Relaxed structures from a DFT study of these cases:
- Br in place of one Rh atom 0.5 Å below the Si-terminated MnP-type RhSi(011) surface; axes b < a < c
- Br in place of one Rh atom 3.3 Å below the Si-terminated MnP-type RhSi(011) surface; axes b < a < c

They can include metastable forms, forms that only their symmetry keeps from distorting, and reference structures, such as a clean host or a free molecule. Many lattices were held, and may come from another functional. Learned potentials proposed many of the starting structures, and made any amorphous part.

A slab (1 Br, 31 Rh and 32 Si atoms), relaxed in rev-vdW-DF2 with the first 20 atoms held:
64
Lattice="9.0261 0 0 -2.1576 8.7645 0 0 0 23.6" pbc="T T F"
Si 0.008 1.305 5.5
Si 6.682 4.062 5.5
Si 3.442 5.688 5.5
Si 1.09 8.444 5.5
Rh -0.078 3.615 6.226
Rh 4.418 3.594 6.226
Rh -1.174 7.976 6.226
Rh 3.356 7.998 6.226
Rh 2.271 1.739 6.491
Rh 6.801 1.761 6.491
Rh 1.209 6.143 6.491
Rh 5.705 6.121 6.491
Si 4.537 1.292 7.217
Si 2.185 4.05 7.217
Si -1.054 5.675 7.217
Si 5.619 8.432 7.217
Si 1.077 0.468 8.293
Si 7.751 3.225 8.293
Si 4.511 4.85 8.293
Si 2.159 7.607 8.293
Rh 5.5 2.734 9.058
Rh 1.021 2.767 9.06
Rh -0.09 7.117 9.059
Rh 4.456 7.149 9.056
Rh 3.346 0.878 9.28
Rh 7.891 0.927 9.279
Rh 2.304 5.307 9.276
Rh 6.782 5.262 9.275
Si 5.633 0.444 9.99
Si 3.268 3.192 10.003
Si 0.043 4.829 9.993
Si 6.7 7.575 10.003
Si -0.204 2.373 11.104
Si 5.582 4.023 11.1
Si 3.241 6.756 11.108
Si -0.002 8.396 11.106
Rh 2.061 1.942 11.83
Rh 6.543 1.931 11.821
Rh 0.965 6.292 11.819
Rh 5.505 6.318 11.84
Rh 4.422 0.05 12.011
Rh 8.948 0.081 12.029
Rh 7.844 4.437 12
Rh 3.356 4.457 12.044
Si 4.34 2.37 12.791
Si 1.075 3.988 12.787
Si -1.26 6.744 12.789
Si 4.529 8.376 12.791
Si 0.937 1.417 13.988
Si 6.802 3.104 13.965
Si 4.38 5.657 13.984
Si 1.18 7.535 13.952
Rh 3.352 1.143 14.49
Rh 2.116 5.312 14.539
Rh 6.708 5.405 14.524
Rh 7.69 0.926 14.576
Rh -0.008 3.519 14.822
Rh -1.073 7.926 14.825
Rh 3.402 7.894 14.783
Si 2.374 3.114 15.233
Si 5.66 7.42 15.31
Si -0.078 5.84 15.351
Si 5.47 1.427 15.476
Br 5.549 2.212 17.599

A slab (1 Br, 31 Rh and 32 Si atoms), relaxed in rev-vdW-DF2 with the first 20 atoms held:
64
Lattice="9.0261 0 0 -2.1576 8.7645 0 0 0 23.6" pbc="T T F"
Si 0.008 1.305 5.5
Si 6.682 4.062 5.5
Si 3.442 5.688 5.5
Si 1.09 8.444 5.5
Rh -0.078 3.615 6.226
Rh 4.418 3.594 6.226
Rh -1.174 7.976 6.226
Rh 3.356 7.998 6.226
Rh 2.271 1.739 6.491
Rh 6.801 1.761 6.491
Rh 1.209 6.143 6.491
Rh 5.705 6.121 6.491
Si 4.537 1.292 7.217
Si 2.185 4.05 7.217
Si -1.054 5.675 7.217
Si 5.619 8.432 7.217
Si 1.077 0.468 8.293
Si 7.751 3.225 8.293
Si 4.511 4.85 8.293
Si 2.159 7.607 8.293
Rh 5.496 2.735 9.042
Rh 4.451 7.15 9.041
Rh 1.022 2.766 9.057
Rh -0.088 7.122 9.074
Rh 3.348 0.877 9.289
Rh 7.895 0.922 9.271
Rh 2.31 5.302 9.287
Rh 6.778 5.272 9.272
Si 5.637 0.428 9.977
Si 3.265 3.188 10.015
Si 0.048 4.829 9.988
Si 6.693 7.58 10.033
Si -0.165 2.356 11.105
Si 5.598 4.006 11.087
Si 3.282 6.734 11.114
Si 0.017 8.371 11.131
Rh 6.575 1.908 11.788
Rh 2.08 1.912 11.878
Rh 0.992 6.269 11.854
Rh 5.534 6.284 11.899
Rh 4.46 0.024 12.024
Rh 7.852 4.45 12.005
Rh 8.966 0.059 12.085
Rh 3.388 4.426 12.071
Si 4.374 2.335 12.757
Si 1.097 3.979 12.824
Si 4.553 8.373 12.838
Si -1.24 6.728 12.86
Si 7.111 3.056 13.824
Si 1.019 1.373 14.037
Si 4.414 5.732 13.966
Si 1.251 7.518 13.983
Rh 3.451 1.122 14.521
Rh 2.184 5.313 14.571
Rh 7.761 0.935 14.696
Rh 6.714 5.262 14.683
Rh 0.145 3.479 14.929
Rh -1.03 7.88 14.901
Rh 3.485 7.907 14.872
Si 2.523 3.124 15.22
Si 5.559 1.544 15.379
Si 0.001 5.819 15.384
Si 5.733 7.402 15.359
Br 5.674 3.786 16.677

A slab (1 Br, 31 Rh and 32 Si atoms), relaxed in rev-vdW-DF2 with the first 20 atoms held:
64
Lattice="9.0261 0 0 -2.1576 8.7645 0 0 0 23.6" pbc="T T F"
Si 0.008 1.305 5.5
Si 6.682 4.062 5.5
Si 3.442 5.688 5.5
Si 1.09 8.444 5.5
Rh -0.078 3.615 6.226
Rh 4.418 3.594 6.226
Rh -1.174 7.976 6.226
Rh 3.356 7.998 6.226
Rh 2.271 1.739 6.491
Rh 6.801 1.761 6.491
Rh 1.209 6.143 6.491
Rh 5.705 6.121 6.491
Si 4.537 1.292 7.217
Si 2.185 4.05 7.217
Si -1.054 5.675 7.217
Si 5.619 8.432 7.217
Si 1.077 0.468 8.293
Si 7.751 3.225 8.293
Si 4.511 4.85 8.293
Si 2.159 7.607 8.293
Rh -0.096 7.121 9.042
Rh 5.499 2.738 9.059
Rh 1.022 2.769 9.059
Rh 4.459 7.146 9.066
Rh 3.347 0.88 9.272
Rh 7.901 0.924 9.275
Rh 2.309 5.301 9.284
Rh 6.78 5.262 9.278
Si 5.638 0.445 9.985
Si 3.266 3.193 10.004
Si 0.04 4.828 9.978
Si 6.7 7.575 10.014
Si -0.19 2.384 11.113
Si 5.59 4.017 11.111
Si 3.242 6.757 11.113
Si -0.007 8.403 11.096
Rh 2.074 1.948 11.82
Rh 6.564 1.911 11.808
Rh 0.97 6.301 11.789
Rh 5.503 6.325 11.839
Rh 4.415 0.056 11.989
Rh 8.956 0.09 12.038
Rh 7.845 4.444 11.999
Rh 3.34 4.489 12.078
Si 4.337 2.345 12.749
Si 1.091 4.068 12.787
Si -1.244 6.735 12.768
Si 4.517 8.383 12.802
Si 6.815 3.128 13.93
Si 1.251 7.429 13.941
Si 0.95 1.422 13.98
Si 4.221 5.814 14.004
Rh 3.287 1.04 14.52
Rh 6.67 5.443 14.506
Rh 7.724 0.946 14.574
Rh 4.485 3.577 14.735
Rh 0.023 3.625 14.787
Rh -1.016 7.888 14.769
Rh 3.4 7.909 14.827
Si 2.255 3.156 15.224
Si 5.498 1.482 15.322
Si 5.695 7.439 15.296
Si -0.252 5.794 15.615
Br 0.236 6.102 17.802

A slab (1 Br, 31 Rh and 32 Si atoms), relaxed in rev-vdW-DF2 with the first 20 atoms held:
64
Lattice="9.0261 0 0 -2.1576 8.7645 0 0 0 23.6" pbc="T T F"
Si 0.008 1.305 5.5
Si 6.682 4.062 5.5
Si 3.442 5.688 5.5
Si 1.09 8.444 5.5
Rh -0.078 3.615 6.226
Rh 4.418 3.594 6.226
Rh -1.174 7.976 6.226
Rh 3.356 7.998 6.226
Rh 2.271 1.739 6.491
Rh 6.801 1.761 6.491
Rh 1.209 6.143 6.491
Rh 5.705 6.121 6.491
Si 4.537 1.292 7.217
Si 2.185 4.05 7.217
Si -1.054 5.675 7.217
Si 5.619 8.432 7.217
Si 1.077 0.468 8.293
Si 7.751 3.225 8.293
Si 4.511 4.85 8.293
Si 2.159 7.607 8.293
Rh -0.075 7.103 9.049
Rh 4.457 7.149 9.034
Rh 1.014 2.768 9.088
Rh 5.499 2.759 9.067
Rh 3.306 0.91 9.235
Rh 7.939 0.91 9.333
Rh 2.293 5.292 9.261
Rh 6.781 5.263 9.306
Si 5.661 0.481 9.732
Si 3.278 3.189 10.091
Si 0.042 4.818 10.081
Si 6.725 7.553 10.085
Si 3.491 6.388 11.046
Si 0.07 8.285 11.096
Si -0.055 2.307 11.193
Si 5.759 3.88 11.182
Rh 2.228 1.838 11.939
Rh 1.172 6.22 11.908
Br 5.001 0.024 12.021
Rh 5.675 6.183 12.015
Rh 6.72 1.878 12.084
Rh -2.062 8.761 12.15
Rh 3.487 4.338 12.203
Rh -0.991 4.352 12.179
Si -1.016 6.658 12.929
Si 1.235 3.923 12.988
Si 4.522 2.476 13.154
Si 4.955 8.126 13.192
Si 1.223 1.287 14.107
Si 7.082 2.981 14.196
Si 4.65 5.603 14.185
Si 1.465 7.315 14.192
Rh 8.007 0.77 14.848
Rh 3.572 0.915 14.791
Rh 2.396 5.163 14.818
Rh 6.998 5.292 14.786
Rh -0.785 7.792 14.98
Rh 0.271 3.361 15.065
Rh 3.701 7.708 15.117
Rh 4.828 3.408 15.227
Si 0.182 5.679 15.54
Si 5.803 1.272 15.559
Si 2.536 2.911 15.557
Si 6.001 7.27 15.633

A slab (1 Br, 31 Rh and 32 Si atoms), relaxed in rev-vdW-DF2 with the first 20 atoms held:
64
Lattice="9.0261 0 0 -2.1576 8.7645 0 0 0 23.6" pbc="T T F"
Si 0.008 1.305 5.5
Si 6.682 4.062 5.5
Si 3.442 5.688 5.5
Si 1.09 8.444 5.5
Rh -0.078 3.615 6.226
Rh 4.418 3.594 6.226
Rh -1.174 7.976 6.226
Rh 3.356 7.998 6.226
Rh 2.271 1.739 6.491
Rh 6.801 1.761 6.491
Rh 1.209 6.143 6.491
Rh 5.705 6.121 6.491
Si 4.537 1.292 7.217
Si 2.185 4.05 7.217
Si -1.054 5.675 7.217
Si 5.619 8.432 7.217
Si 1.077 0.468 8.293
Si 7.751 3.225 8.293
Si 4.511 4.85 8.293
Si 2.159 7.607 8.293
Rh -0.08 7.108 9.033
Rh 1.023 2.757 9.063
Rh 5.501 2.763 9.091
Rh 4.414 7.184 9.106
Rh 2.28 5.295 9.179
Rh 3.355 0.904 9.285
Rh 7.913 0.906 9.293
Rh 6.772 5.275 9.299
Si 0.019 4.761 9.979
Si 5.637 0.506 10.077
Si 3.276 3.236 10.119
Si 6.707 7.573 10.086
Si 3.413 6.302 11.022
Si 0.08 8.376 11.013
Si -0.073 2.3 11.151
Si 5.697 3.932 11.18
Rh 1.037 6.065 11.649
Rh 6.669 1.739 11.9
Rh 2.215 1.901 11.907
Rh 5.596 6.27 12.01
Rh 7.936 4.306 12.086
Rh -1.976 8.732 12.191
Rh 3.501 4.354 12.352
Br 2.025 8.01 12.84
Si 4.516 2.255 12.939
Si -1.053 6.61 12.875
Si 1.213 4 12.998
Si 4.787 8.344 12.967
Si 7.062 3.018 14.028
Si 1.228 1.328 14.074
Si 4.536 5.724 14.179
Rh 6.896 5.338 14.645
Rh 7.976 0.832 14.72
Rh 3.506 0.949 14.887
Rh 0.243 3.36 15.03
Rh 4.769 3.437 14.956
Rh 2.348 5.244 15.048
Rh -0.81 7.825 14.957
Rh 3.743 7.793 15.188
Si 0.045 5.64 15.374
Si 5.825 1.406 15.476
Si 5.993 7.349 15.535
Si 2.521 2.965 15.579
Si 1.466 7.481 15.74
